Relaxed structures from a DFT study of these cases:
- HfCl4 adsorbed on a full inhibitor layer of hexafluoroacetylacetone (enol) (bound by Hhfac + NH2* → C5HO2F6* + NH3; 1.7 per nm²) on amorphous Si3N4 with 4.3 NH2 and 4.3 NH per nm²
- the reaction N-H* + HfCl4 → N-HfCl3* + HCl at a full inhibitor layer of hexafluoroacetylacetone (enol) (bound by Hhfac + NH2* → C5HO2F6* + NH3; 1.7 per nm²) on amorphous Si3N4 with 4.3 NH2 and 4.3 NH per nm²
- the reaction [C5HF6O2]* + HfCl4 → Cl* + [C5HF6O2]HfCl3 at a full inhibitor layer of hexafluoroacetylacetone (enol) (bound by Hhfac + NH2* → C5HO2F6* + NH3; 1.7 per nm²) on amorphous Si3N4 with 4.3 NH2 and 4.3 NH per nm²
- HfCl4 adsorbed on a full inhibitor layer of hexafluoroacetylacetone (enol) (bound by Hhfac + NH2* → C5HO2F6* + NH3; 1.7 per nm²), less one molecule per cell, on amorphous Si3N4 with 4.3 NH2 and 4.3 NH per nm²
- the reaction N-H* + HfCl4 → N-HfCl3* + HCl at a full inhibitor layer of hexafluoroacetylacetone (enol) (bound by Hhfac + NH2* → C5HO2F6* + NH3; 1.7 per nm²), less one molecule per cell, on amorphous Si3N4 with 4.3 NH2 and 4.3 NH per nm²
- the reaction [C5HF6O2]* + HfCl4 → Cl* + [C5HF6O2]HfCl3 at a full inhibitor layer of hexafluoroacetylacetone (enol) (bound by Hhfac + NH2* → C5HO2F6* + NH3; 1.7 per nm²), less one molecule per cell, on amorphous Si3N4 with 4.3 NH2 and 4.3 NH per nm²

They can include metastable forms and reference structures, such as a clean host or a free molecule. Learned potentials proposed many of the starting structures, and made any amorphous part.

A slab (C10Cl4F12H26HfN44O4Si31), relaxed in r2SCAN+rVV10 with the first 39 atoms held:
132
Lattice="10.7284 0 0 0.5929 10.8538 0 0 0 27.5" pbc="T T F"
H 2.188 4.547 6
H 5.754 2.33 6.18
H 10.494 4.261 6.169
H 3.997 7.335 6.398
H 6.981 8.052 6.417
H 3.483 2.948 6.589
H 6.258 10.457 6.727
H 5.228 4.859 6.786
Si 1.007 4.577 6.898
H 1.956 8.568 7.009
H 10.335 1.802 7.178
N 3.734 6.919 7.282
Si 5.192 1.868 7.478
N 3.711 2.662 7.536
N 8.811 6.255 7.483
H 2.967 10.382 7.474
N 5.474 0.144 7.553
H 8.732 0.884 7.605
H 11.187 8.916 7.608
N 0.959 6.191 7.706
Si 7.428 7.49 7.714
N 8.138 0.096 7.828
Si 4.791 5.75 7.882
Si 2.231 7.385 7.867
N 10.335 8.554 8.019
N 1.193 3.546 8.275
Si 10.277 6.88 8.401
N 3.258 10.443 8.433
Si 10.619 2.415 8.501
N 6.178 6.616 8.522
Si 6.697 0.455 8.707
N 6.376 2.136 8.839
Si 2.889 3.427 8.774
Si 9.291 9.658 8.783
Si 8.696 4.95 8.914
N 7.897 8.588 8.904
N 9.094 3.269 8.985
N 3.942 4.813 9.137
N 2.371 7.853 9.543
Si 2.264 0.802 9.613
N 0.541 1.136 9.561
Si 3.484 9.258 9.629
Si 7.498 3.029 9.844
N 9.798 5.972 9.784
N 7.268 4.737 9.877
N 3.067 2.28 10.02
N 4.982 8.634 10.012
Si 6.639 8.919 10.033
Si 6.426 6.196 10.213
N 7.102 10.531 10.336
N 9.647 10.523 10.316
Si 3.906 5.106 10.819
N 3.431 10.564 10.795
Si 10.533 0.258 10.9
Si 1.955 7.066 11.118
N 7.043 7.591 11.088
N 5.013 6.284 11.233
N 2.291 5.341 11.299
Si 10.025 5.738 11.439
N 7.781 2.479 11.478
Si 8.424 10.324 11.503
Si 3.643 2.467 11.649
N 4.631 3.815 11.639
Si 4.713 7.939 11.623
N 0.968 9.667 11.603
N 10.518 4.109 11.786
N 11.099 7.045 11.793
N 3.048 7.992 12.135
N 4.743 1.282 12.218
Si 4.401 10.708 12.228
N 10.519 1.357 12.278
Si 9.448 2.775 12.298
Si 1.415 4.264 12.425
N 8.653 5.959 12.448
N 8.959 8.851 12.374
Si 6.453 1.743 12.547
H 4.973 4.183 12.516
Si 7.954 7.485 12.501
Si 10.645 8.576 12.468
N 2.22 2.713 12.639
N 5.301 9.288 12.573
Si 2.166 9.359 12.82
N 7.379 0.37 12.87
Si 1.316 1.359 13.207
H 8.613 5.326 13.241
N 2.976 10.819 13.285
H 5.557 9.189 13.545
H 7.903 10.715 13.741
N 9.086 3.236 13.922
O 6.962 7.526 13.868
N 0.906 8.853 13.88
N 6.202 2.665 14.035
H 5.352 3.22 14.014
N 1.252 4.844 14.024
H 6.976 3.302 14.234
H 0.84 5.753 14.189
H 9.878 3.711 14.356
F 4.653 6.362 14.523
H 8.765 2.529 14.573
H 1.991 4.653 14.688
H 0.964 8.212 14.657
F 9.292 0.319 14.758
O 9.691 7.119 14.78
O 0.942 1.499 14.863
C 6.8 7.116 15.102
C 5.315 7.082 15.445
F 4.8 8.337 15.393
C 0.689 0.545 15.723
C 9.131 6.792 15.814
C 9.927 0.292 15.926
Cl 3.859 3.655 15.874
Cl 7.162 10.765 15.931
C 7.714 6.775 16.04
O 3.709 0.704 16.204
Hf 5.515 2.005 16.427
F 10.253 9.983 16.529
C 2.11 10.7 16.543
F 5.065 6.588 16.644
F 9.437 1.28 16.693
Cl 7.331 3.475 16.834
C 3.502 10.811 16.774
F 10.253 4.989 16.851
F 0.498 6.925 16.911
C 10.038 6.307 16.972
H 7.344 6.463 17.005
H 1.606 9.982 17.172
F 3.385 8.679 17.823
C 3.959 9.891 17.949
F 5.269 9.718 17.994
F 9.503 6.54 18.173
Cl 5.12 1.87 18.723
F 3.54 10.414 19.107

A slab (C10Cl4F12H26HfN44O4Si31), relaxed in r2SCAN+rVV10 with the first 39 atoms held:
132
Lattice="10.7284 0 0 0.5929 10.8538 0 0 0 27.5" pbc="T T F"
H 2.188 4.547 6
H 5.754 2.33 6.18
H 10.494 4.261 6.169
H 3.997 7.335 6.398
H 6.981 8.052 6.417
H 3.483 2.948 6.589
H 6.258 10.457 6.727
H 5.228 4.859 6.786
Si 1.007 4.577 6.898
H 1.956 8.568 7.009
H 10.335 1.802 7.178
N 3.734 6.919 7.282
Si 5.192 1.868 7.478
N 3.711 2.662 7.536
N 8.811 6.255 7.483
H 2.967 10.382 7.474
N 5.474 0.144 7.553
H 8.732 0.884 7.605
H 11.187 8.916 7.608
N 0.959 6.191 7.706
Si 7.428 7.49 7.714
N 8.138 0.096 7.828
Si 4.791 5.75 7.882
Si 2.231 7.385 7.867
N 10.335 8.554 8.019
N 1.193 3.546 8.275
Si 10.277 6.88 8.401
N 3.258 10.443 8.433
Si 10.619 2.415 8.501
N 6.178 6.616 8.522
Si 6.697 0.455 8.707
N 6.376 2.136 8.839
Si 2.889 3.427 8.774
Si 9.291 9.658 8.783
Si 8.696 4.95 8.914
N 7.897 8.588 8.904
N 9.094 3.269 8.985
N 3.942 4.813 9.137
N 2.371 7.853 9.543
Si 2.254 0.798 9.614
N 0.53 1.128 9.56
Si 3.482 9.259 9.629
Si 7.505 3.026 9.84
N 9.799 5.972 9.785
N 7.27 4.735 9.882
N 3.058 2.269 10.011
N 4.981 8.64 10.015
Si 6.641 8.914 10.034
Si 6.424 6.192 10.211
N 7.1 10.527 10.344
N 9.641 10.501 10.328
Si 3.916 5.103 10.827
N 3.417 10.56 10.803
Si 10.525 0.25 10.902
Si 1.95 7.068 11.116
N 7.06 7.58 11.073
N 5.014 6.291 11.236
N 2.293 5.348 11.289
Si 10.028 5.736 11.44
N 7.816 2.457 11.456
Si 8.414 10.316 11.519
Si 3.663 2.461 11.631
N 4.632 3.804 11.604
Si 4.694 7.94 11.618
N 0.956 9.665 11.62
N 10.528 4.105 11.775
N 11.094 7.047 11.796
N 3.035 7.994 12.14
N 4.756 1.273 12.22
Si 4.407 10.709 12.227
N 10.521 1.354 12.278
Si 9.455 2.775 12.285
Si 1.429 4.265 12.404
N 8.937 8.84 12.408
Si 6.476 1.775 12.538
H 5.11 4.012 12.479
N 8.673 5.957 12.47
Si 7.936 7.463 12.503
Si 10.631 8.573 12.483
N 2.234 2.717 12.623
N 5.293 9.275 12.578
Si 2.155 9.362 12.831
N 7.387 0.378 12.89
Si 1.319 1.376 13.187
H 8.594 5.282 13.225
N 2.972 10.83 13.297
H 5.471 9.13 13.562
N 6.227 2.897 13.787
O 6.872 7.423 13.838
H 7.915 10.709 13.75
N 9.11 3.237 13.919
N 0.897 8.851 13.894
N 1.27 4.851 14.006
H 7.004 3.424 14.158
H 0.914 5.785 14.158
H 9.933 3.655 14.353
H 8.752 2.521 14.54
H 5.529 2.702 14.489
F 4.805 5.408 14.498
H 1.994 4.636 14.676
H 0.94 8.223 14.683
O 0.892 1.61 14.829
O 9.577 7.224 14.88
F 4.447 7.505 14.873
C 6.695 6.759 14.955
F 9.283 0.257 15.131
C 5.218 6.464 15.222
F 5.483 10.023 15.525
C 0.799 0.715 15.774
C 9.011 6.632 15.781
C 7.606 6.346 15.866
C 10.087 0.414 16.187
O 3.609 1.658 16.28
C 1.825 0.089 16.417
C 3.183 0.5 16.422
F 4.993 6.198 16.508
H 7.242 5.818 16.737
C 4.863 10.285 16.704
F 9.625 1.469 16.885
F 9.95 4.781 16.909
F 11.085 6.639 16.924
C 9.858 6.121 16.967
H 2.175 10.071 17.01
F 10.582 10.182 16.956
Cl 6.321 3.004 17.058
Cl 2.449 4.394 17.075
F 4.369 9.143 17.176
F 5.797 10.727 17.537
Hf 4.151 3.098 17.99
F 9.302 6.447 18.141
Cl 3.283 1.445 19.397
Cl 4.749 4.606 19.651

A slab (C10Cl4F12H26HfN44O4Si31), relaxed in r2SCAN+rVV10 with the first 39 atoms held:
132
Lattice="10.7284 0 0 0.5929 10.8538 0 0 0 27.5" pbc="T T F"
H 2.188 4.547 6
H 5.754 2.33 6.18
H 10.494 4.261 6.169
H 3.997 7.335 6.398
H 6.981 8.052 6.417
H 3.483 2.948 6.589
H 6.258 10.457 6.727
H 5.228 4.859 6.786
Si 1.007 4.577 6.898
H 1.956 8.568 7.009
H 10.335 1.802 7.178
N 3.734 6.919 7.282
Si 5.192 1.868 7.478
N 3.711 2.662 7.536
N 8.811 6.255 7.483
H 2.967 10.382 7.474
N 5.474 0.144 7.553
H 8.732 0.884 7.605
H 11.187 8.916 7.608
N 0.959 6.191 7.706
Si 7.428 7.49 7.714
N 8.138 0.096 7.828
Si 4.791 5.75 7.882
Si 2.231 7.385 7.867
N 10.335 8.554 8.019
N 1.193 3.546 8.275
Si 10.277 6.88 8.401
N 3.258 10.443 8.433
Si 10.619 2.415 8.501
N 6.178 6.616 8.522
Si 6.697 0.455 8.707
N 6.376 2.136 8.839
Si 2.889 3.427 8.774
Si 9.291 9.658 8.783
Si 8.696 4.95 8.914
N 7.897 8.588 8.904
N 9.094 3.269 8.985
N 3.942 4.813 9.137
N 2.371 7.853 9.543
Si 2.264 0.802 9.613
N 0.541 1.136 9.559
Si 3.484 9.258 9.63
Si 7.498 3.03 9.843
N 9.797 5.972 9.784
N 7.268 4.737 9.877
N 3.068 2.28 10.02
N 4.982 8.634 10.012
Si 6.639 8.92 10.034
Si 6.426 6.196 10.213
N 7.103 10.531 10.337
N 9.648 10.521 10.317
Si 3.907 5.106 10.819
N 3.432 10.565 10.795
Si 10.534 0.257 10.899
Si 1.956 7.067 11.119
N 7.042 7.591 11.09
N 5.013 6.283 11.233
N 2.292 5.342 11.302
Si 10.024 5.739 11.439
N 7.782 2.477 11.475
Si 8.425 10.324 11.505
Si 3.642 2.469 11.649
N 4.633 3.815 11.638
Si 4.715 7.939 11.624
N 0.969 9.666 11.604
N 10.517 4.11 11.786
N 11.099 7.044 11.792
N 3.05 7.993 12.135
N 4.742 1.284 12.219
Si 4.401 10.71 12.229
N 10.521 1.357 12.275
Si 9.449 2.774 12.295
Si 1.414 4.266 12.426
N 8.65 5.957 12.448
N 8.96 8.851 12.378
Si 6.453 1.744 12.544
H 4.967 4.186 12.517
Si 7.953 7.485 12.503
Si 10.647 8.575 12.468
N 2.22 2.716 12.638
N 5.301 9.29 12.573
Si 2.167 9.359 12.821
N 7.379 0.372 12.87
Si 1.317 1.361 13.207
H 8.629 5.342 13.255
N 2.976 10.821 13.286
H 5.561 9.193 13.545
H 7.905 10.721 13.744
N 9.087 3.226 13.921
O 6.958 7.517 13.868
N 0.909 8.848 13.88
N 6.213 2.675 14.028
H 5.374 3.247 14.003
N 1.243 4.844 14.029
H 7.001 3.301 14.217
H 0.831 5.754 14.192
H 9.875 3.708 14.354
F 4.648 6.418 14.541
H 8.778 2.512 14.569
H 1.991 4.663 14.685
H 0.97 8.206 14.655
F 9.309 0.29 14.753
O 9.686 7.132 14.792
O 0.947 1.51 14.861
C 6.798 7.171 15.122
F 4.798 8.389 15.419
C 5.313 7.133 15.464
C 0.696 0.561 15.728
Cl 3.868 3.69 15.84
C 9.935 0.303 15.926
C 9.132 6.959 15.863
Cl 7.17 10.8 15.938
C 7.714 6.918 16.083
O 3.714 0.746 16.205
Hf 5.529 2.05 16.41
F 10.266 10.011 16.562
C 2.122 10.725 16.55
F 9.43 1.31 16.659
F 5.066 6.635 16.662
Cl 7.333 3.539 16.805
F 0.563 7.054 16.846
C 3.513 10.852 16.783
H 7.348 6.676 17.071
C 10.02 6.73 17.11
H 1.624 10.008 17.186
F 9.983 5.443 17.474
F 3.409 8.731 17.857
F 5.287 9.782 18.015
C 3.977 9.948 17.968
F 9.604 7.473 18.143
Cl 5.135 1.939 18.709
F 3.555 10.481 19.121

A slab (C10F12H26N44O4Si31), relaxed in r2SCAN+rVV10 with the first 39 atoms held:
127
Lattice="10.7284 0 0 0.5929 10.8538 0 0 0 25" pbc="T T F"
H 2.188 4.547 6
H 5.754 2.33 6.18
H 10.494 4.261 6.169
H 3.997 7.335 6.398
H 6.981 8.052 6.418
H 3.483 2.948 6.589
H 6.258 10.457 6.727
H 5.228 4.859 6.786
Si 1.007 4.577 6.898
H 1.956 8.568 7.009
H 10.335 1.802 7.179
N 3.734 6.919 7.282
Si 5.192 1.868 7.478
N 3.711 2.662 7.536
N 8.811 6.255 7.483
H 2.967 10.382 7.474
N 5.474 0.144 7.553
H 8.732 0.884 7.606
H 11.187 8.916 7.608
N 0.959 6.191 7.706
Si 7.428 7.49 7.714
N 8.138 0.096 7.828
Si 4.791 5.75 7.882
Si 2.231 7.385 7.867
N 10.335 8.554 8.019
N 1.193 3.546 8.275
Si 10.277 6.88 8.401
N 3.258 10.443 8.433
Si 10.619 2.415 8.501
N 6.178 6.616 8.522
Si 6.697 0.455 8.707
N 6.376 2.136 8.839
Si 2.889 3.427 8.774
Si 9.291 9.658 8.783
Si 8.696 4.95 8.914
N 7.897 8.588 8.904
N 9.094 3.269 8.985
N 3.942 4.813 9.137
N 2.371 7.853 9.543
Si 2.26 0.798 9.613
N 0.535 1.127 9.553
Si 3.482 9.261 9.632
Si 7.501 3.027 9.841
N 9.799 5.971 9.785
N 7.27 4.737 9.882
N 3.073 2.264 10.001
N 4.982 8.645 10.025
Si 6.643 8.917 10.036
Si 6.422 6.193 10.209
N 7.101 10.528 10.348
N 9.639 10.503 10.324
Si 3.915 5.103 10.826
N 3.42 10.562 10.807
Si 10.525 0.249 10.891
Si 1.949 7.07 11.116
N 7.057 7.582 11.077
N 5.01 6.294 11.227
N 2.291 5.349 11.288
Si 10.03 5.737 11.441
N 7.805 2.461 11.46
Si 8.417 10.329 11.521
Si 3.666 2.456 11.623
N 4.632 3.805 11.607
Si 4.691 7.941 11.624
N 0.956 9.664 11.612
N 10.523 4.11 11.787
N 11.094 7.047 11.795
N 3.032 7.994 12.145
N 4.758 1.271 12.221
Si 4.401 10.711 12.241
N 10.508 1.354 12.254
Si 9.447 2.769 12.275
Si 1.433 4.255 12.396
N 8.939 8.847 12.405
H 5.099 4.019 12.486
N 8.674 5.963 12.469
Si 7.943 7.471 12.497
Si 10.632 8.574 12.477
Si 6.47 1.782 12.56
N 2.22 2.703 12.577
N 5.284 9.27 12.604
Si 2.148 9.366 12.834
N 7.401 0.39 12.901
Si 1.303 1.379 13.168
H 8.575 5.276 13.21
N 2.958 10.834 13.301
H 5.45 9.128 13.592
N 6.213 2.887 13.829
H 7.915 10.707 13.752
N 9.095 3.214 13.916
O 6.946 7.452 13.89
N 0.89 8.849 13.889
N 1.32 4.813 14.02
H 6.99 3.4 14.22
H 1.04 5.77 14.193
F 4.677 5.867 14.183
H 9.93 3.611 14.345
H 8.778 2.457 14.512
H 5.442 2.73 14.468
H 2.07 4.542 14.643
H 0.935 8.221 14.677
O 0.779 1.658 14.753
C 6.769 6.678 14.932
O 9.685 7.103 14.931
C 5.282 6.47 15.214
O 3.58 2.12 15.33
F 4.683 7.667 15.386
F 5.787 10.588 15.371
F 9.445 0.174 15.524
C 9.098 6.405 15.733
C 0.938 0.942 15.838
C 7.682 6.136 15.774
C 3.381 1.124 16
F 5.057 5.739 16.307
C 2.104 0.608 16.435
C 4.645 0.344 16.45
C 10.332 0.537 16.455
H 7.308 5.527 16.584
F 9.833 4.41 16.811
F 0.465 6.101 16.825
F 5.565 1.174 16.947
C 9.911 5.75 16.879
F 9.805 1.594 17.11
F 11.051 10.389 17.332
H 2.668 10.78 17.271
F 4.993 10.249 17.362
F 9.422 6.125 18.075

A slab (C10Cl4F12H26HfN44O4Si31), relaxed in r2SCAN+rVV10 with the first 39 atoms held:
132
Lattice="10.7284 0 0 0.5929 10.8538 0 0 0 27.5" pbc="T T F"
H 2.188 4.547 6
H 5.754 2.33 6.18
H 10.494 4.261 6.169
H 3.997 7.335 6.398
H 6.981 8.052 6.417
H 3.483 2.948 6.589
H 6.258 10.457 6.727
H 5.228 4.859 6.786
Si 1.007 4.577 6.898
H 1.956 8.568 7.009
H 10.335 1.802 7.178
N 3.734 6.919 7.282
Si 5.192 1.868 7.478
N 3.711 2.662 7.536
N 8.811 6.255 7.483
H 2.967 10.382 7.474
N 5.474 0.144 7.553
H 8.732 0.884 7.605
H 11.187 8.916 7.608
N 0.959 6.191 7.706
Si 7.428 7.49 7.714
N 8.138 0.096 7.828
Si 4.791 5.75 7.882
Si 2.231 7.385 7.867
N 10.335 8.554 8.019
N 1.193 3.546 8.275
Si 10.277 6.88 8.401
N 3.258 10.443 8.433
Si 10.619 2.415 8.501
N 6.178 6.616 8.522
Si 6.697 0.455 8.707
N 6.376 2.136 8.839
Si 2.889 3.427 8.774
Si 9.291 9.658 8.783
Si 8.696 4.95 8.914
N 7.897 8.588 8.904
N 9.094 3.269 8.985
N 3.942 4.813 9.137
N 2.371 7.853 9.543
Si 2.264 0.797 9.61
N 0.541 1.134 9.554
Si 3.485 9.258 9.63
Si 7.495 3.034 9.843
N 9.789 5.98 9.789
N 7.271 4.743 9.879
N 3.074 2.267 10.003
N 4.99 8.645 10.013
Si 6.646 8.924 10.044
Si 6.431 6.202 10.218
N 7.104 10.535 10.34
N 9.643 10.524 10.313
Si 3.92 5.09 10.823
N 3.432 10.563 10.798
Si 10.527 0.262 10.888
Si 1.957 7.059 11.114
N 7.037 7.603 11.129
N 5.007 6.292 11.206
N 2.3 5.337 11.299
Si 10.013 5.753 11.449
N 7.786 2.491 11.474
Si 8.424 10.342 11.51
Si 3.666 2.453 11.623
N 4.66 3.79 11.605
Si 4.708 7.941 11.613
N 0.965 9.679 11.601
N 10.512 4.123 11.786
N 11.101 7.05 11.791
N 3.043 8.001 12.116
N 4.753 1.268 12.225
Si 4.407 10.703 12.234
N 10.51 1.367 12.257
Si 9.44 2.787 12.288
Si 1.423 4.25 12.405
N 8.972 8.87 12.388
H 4.976 4.07 12.531
N 8.639 5.98 12.473
Si 7.956 7.516 12.549
Si 10.656 8.582 12.468
Si 6.455 1.788 12.557
N 2.234 2.7 12.599
N 5.29 9.271 12.595
Si 2.17 9.365 12.806
N 7.379 0.395 12.873
Si 1.314 1.363 13.156
H 8.631 5.344 13.264
N 2.971 10.826 13.286
H 5.491 9.133 13.576
H 7.912 10.735 13.739
N 9.089 3.253 13.916
N 0.924 8.857 13.881
N 6.205 2.795 13.953
H 6.917 3.532 14.002
N 1.27 4.748 14.03
Cl 4.557 5.836 14.092
O 7.132 7.675 14.062
H 0.866 5.653 14.235
H 9.921 3.644 14.358
H 8.688 2.567 14.543
H 1.022 8.167 14.612
H 2.03 4.544 14.664
O 10.037 6.846 14.704
O 0.874 1.562 14.792
F 9.312 0.216 14.879
H 4.251 5.258 15.241
C 7.174 7.357 15.329
F 5.068 8.522 15.52
C 0.725 0.686 15.737
C 9.487 6.518 15.744
O 3.653 1.257 15.791
Hf 5.533 2.379 15.799
Cl 6.439 0.187 15.952
C 10 0.298 16.01
C 8.129 6.753 16.089
C 5.964 7.789 16.194
C 1.664 0.262 16.63
Cl 3.808 3.967 16.63
C 2.99 0.734 16.699
F 10.291 4.492 16.706
F 0.913 6.191 16.686
F 5.335 6.736 16.733
F 10.486 9.995 16.673
F 9.445 1.263 16.768
C 10.362 5.827 16.826
Cl 7.173 3.454 17.069
H 7.847 6.552 17.113
F 6.394 8.519 17.232
H 1.908 10.511 17.456
C 3.629 0.622 18.104
F 9.975 6.148 18.068
F 4.755 1.368 18.168
F 4.536 10.214 18.388
F 2.798 1.072 19.044

A slab (C10Cl3F12H25HfN44O4Si31), relaxed in r2SCAN+rVV10 with the first 39 atoms held:
130
Lattice="10.7284 0 0 0.5929 10.8538 0 0 0 27.5" pbc="T T F"
H 2.188 4.547 6
H 5.754 2.33 6.18
H 10.494 4.261 6.169
H 3.997 7.335 6.398
H 6.981 8.052 6.417
H 3.483 2.948 6.589
H 6.258 10.457 6.727
H 5.228 4.859 6.786
Si 1.007 4.577 6.898
H 1.956 8.568 7.009
H 10.335 1.802 7.178
N 3.734 6.919 7.282
Si 5.192 1.868 7.478
N 3.711 2.662 7.536
N 8.811 6.255 7.483
H 2.967 10.382 7.474
N 5.474 0.144 7.553
H 8.732 0.884 7.605
H 11.187 8.916 7.608
N 0.959 6.191 7.706
Si 7.428 7.49 7.714
N 8.138 0.096 7.828
Si 4.791 5.75 7.882
Si 2.231 7.385 7.867
N 10.335 8.554 8.019
N 1.193 3.546 8.275
Si 10.277 6.88 8.401
N 3.258 10.443 8.433
Si 10.619 2.415 8.501
N 6.178 6.616 8.522
Si 6.697 0.455 8.707
N 6.376 2.136 8.839
Si 2.889 3.427 8.774
Si 9.291 9.658 8.783
Si 8.696 4.95 8.914
N 7.897 8.588 8.904
N 9.094 3.269 8.985
N 3.942 4.813 9.137
N 2.371 7.853 9.543
Si 2.263 0.8 9.612
N 0.539 1.131 9.553
Si 3.484 9.258 9.629
Si 7.5 3.032 9.839
N 9.797 5.972 9.784
N 7.268 4.739 9.875
N 3.065 2.276 10.019
N 4.981 8.633 10.015
Si 6.638 8.919 10.032
Si 6.426 6.196 10.214
N 7.097 10.532 10.334
N 9.641 10.517 10.314
Si 3.917 5.097 10.831
N 3.428 10.563 10.797
Si 10.526 0.255 10.888
Si 1.956 7.062 11.117
N 7.046 7.592 11.087
N 5.016 6.285 11.237
N 2.296 5.341 11.301
Si 10.025 5.741 11.439
N 7.794 2.486 11.465
Si 8.416 10.331 11.504
Si 3.647 2.461 11.649
N 4.631 3.805 11.645
Si 4.707 7.937 11.624
N 0.963 9.669 11.602
N 10.521 4.115 11.789
N 11.099 7.047 11.792
N 3.043 7.991 12.135
N 4.742 1.277 12.24
Si 4.399 10.708 12.231
N 10.506 1.359 12.255
Si 9.444 2.78 12.284
Si 1.421 4.264 12.424
N 8.956 8.857 12.381
Si 6.462 1.784 12.548
N 8.653 5.963 12.451
Si 7.953 7.49 12.501
Si 10.642 8.579 12.465
N 2.218 2.709 12.635
H 4.997 4.069 12.555
N 5.292 9.284 12.577
Si 2.161 9.358 12.817
N 7.377 0.387 12.862
Si 1.3 1.356 13.173
H 8.629 5.337 13.249
N 2.962 10.823 13.286
H 5.555 9.192 13.548
H 7.897 10.732 13.731
N 6.238 2.794 13.932
N 9.1 3.237 13.92
O 6.968 7.54 13.88
N 0.904 8.851 13.881
H 7.017 3.456 14.028
N 1.265 4.83 14.032
H 0.854 5.74 14.198
H 9.918 3.668 14.351
H 8.749 2.526 14.55
F 4.598 6.541 14.628
H 0.969 8.194 14.644
H 2.031 4.663 14.673
O 0.821 1.516 14.8
O 9.711 7.084 14.784
F 9.252 0.183 14.886
C 6.811 7.158 15.121
C 5.335 7.23 15.511
F 4.896 8.509 15.465
C 0.679 0.617 15.73
Hf 5.476 2.328 15.736
O 3.576 1.232 15.773
C 9.141 6.741 15.806
Cl 6.283 0.046 15.876
C 9.957 0.226 16.009
C 7.725 6.762 16.039
Cl 3.843 4.03 16.192
C 1.626 0.168 16.602
F 10.448 9.902 16.636
C 2.95 0.646 16.667
F 5.103 6.777 16.735
F 9.412 1.166 16.805
F 0.565 6.574 16.791
F 9.969 4.871 17.007
C 10.02 6.211 16.965
H 7.358 6.465 17.01
Cl 7.099 3.289 17.116
H 1.88 10.387 17.409
C 3.646 0.467 18.035
F 4.669 1.347 18.137
F 9.607 6.681 18.15
F 4.718 10.088 18.18
F 2.808 0.713 19.044

A slab (C10F12H26N44O4Si31), relaxed in r2SCAN+rVV10 with the first 39 atoms held:
127
Lattice="10.7284 0 0 0.5929 10.8538 0 0 0 25" pbc="T T F"
H 2.188 4.547 6
H 5.754 2.33 6.18
H 10.494 4.261 6.169
H 3.997 7.335 6.398
H 6.981 8.052 6.418
H 3.483 2.948 6.589
H 6.258 10.457 6.727
H 5.228 4.859 6.786
Si 1.007 4.577 6.898
H 1.956 8.568 7.009
H 10.335 1.802 7.179
N 3.734 6.919 7.282
Si 5.192 1.868 7.478
N 3.711 2.662 7.536
N 8.811 6.255 7.483
H 2.967 10.382 7.474
N 5.474 0.144 7.553
H 8.732 0.884 7.606
H 11.187 8.916 7.608
N 0.959 6.191 7.706
Si 7.428 7.49 7.714
N 8.138 0.096 7.828
Si 4.791 5.75 7.882
Si 2.231 7.385 7.867
N 10.335 8.554 8.019
N 1.193 3.546 8.275
Si 10.277 6.88 8.401
N 3.258 10.443 8.433
Si 10.619 2.415 8.501
N 6.178 6.616 8.522
Si 6.697 0.455 8.707
N 6.376 2.136 8.839
Si 2.889 3.427 8.774
Si 9.291 9.658 8.783
Si 8.696 4.95 8.914
N 7.897 8.588 8.904
N 9.094 3.269 8.985
N 3.942 4.813 9.137
N 2.371 7.853 9.543
Si 2.26 0.798 9.613
N 0.535 1.127 9.553
Si 3.482 9.261 9.632
Si 7.501 3.027 9.84
N 9.799 5.971 9.785
N 7.27 4.737 9.883
N 3.075 2.263 9.999
N 4.982 8.646 10.027
Si 6.643 8.917 10.036
Si 6.422 6.193 10.209
N 7.101 10.529 10.348
N 9.639 10.502 10.324
Si 3.914 5.103 10.826
N 3.42 10.562 10.807
Si 10.525 0.248 10.89
Si 1.949 7.07 11.117
N 7.055 7.582 11.078
N 5.01 6.294 11.226
N 2.291 5.349 11.287
Si 10.03 5.737 11.441
N 7.806 2.459 11.458
Si 8.417 10.33 11.522
Si 3.665 2.455 11.622
N 4.63 3.805 11.607
Si 4.692 7.941 11.625
N 0.956 9.664 11.612
N 10.523 4.109 11.785
N 11.094 7.047 11.796
N 3.032 7.993 12.146
N 4.757 1.271 12.223
Si 4.4 10.71 12.243
N 10.507 1.353 12.254
Si 9.447 2.769 12.272
Si 1.433 4.254 12.394
N 8.939 8.847 12.407
H 5.102 4.017 12.483
N 8.674 5.963 12.469
Si 7.942 7.471 12.497
Si 10.632 8.575 12.477
Si 6.47 1.782 12.56
N 2.217 2.701 12.571
N 5.283 9.268 12.609
Si 2.148 9.366 12.835
N 7.401 0.392 12.902
Si 1.302 1.378 13.167
H 8.575 5.274 13.207
N 2.957 10.834 13.302
H 5.444 9.125 13.598
N 6.216 2.893 13.823
H 7.91 10.706 13.752
N 9.096 3.214 13.913
O 6.952 7.447 13.895
N 0.887 8.85 13.89
N 1.324 4.806 14.02
H 6.995 3.405 14.212
H 1.051 5.764 14.2
F 4.681 5.869 14.152
H 9.932 3.611 14.34
H 8.78 2.457 14.51
H 5.436 2.758 14.454
H 2.069 4.522 14.642
H 0.93 8.222 14.678
O 0.778 1.656 14.751
C 6.777 6.653 14.923
O 9.694 7.091 14.942
C 5.291 6.436 15.201
O 3.562 2.202 15.306
F 4.696 7.627 15.415
F 5.779 10.641 15.391
F 9.463 0.196 15.547
C 9.105 6.377 15.729
C 0.96 0.958 15.843
C 7.691 6.1 15.757
C 3.396 1.211 15.994
F 5.068 5.667 16.269
C 4.683 0.473 16.446
C 2.138 0.663 16.44
C 10.369 0.521 16.473
H 7.317 5.475 16.555
F 5.618 1.342 16.838
F 9.838 4.366 16.78
F 0.468 6.058 16.826
C 9.914 5.705 16.868
F 9.855 1.543 17.189
F 11.114 10.335 17.301
H 2.724 10.846 17.286
F 5.08 10.45 17.438
F 9.418 6.061 18.066
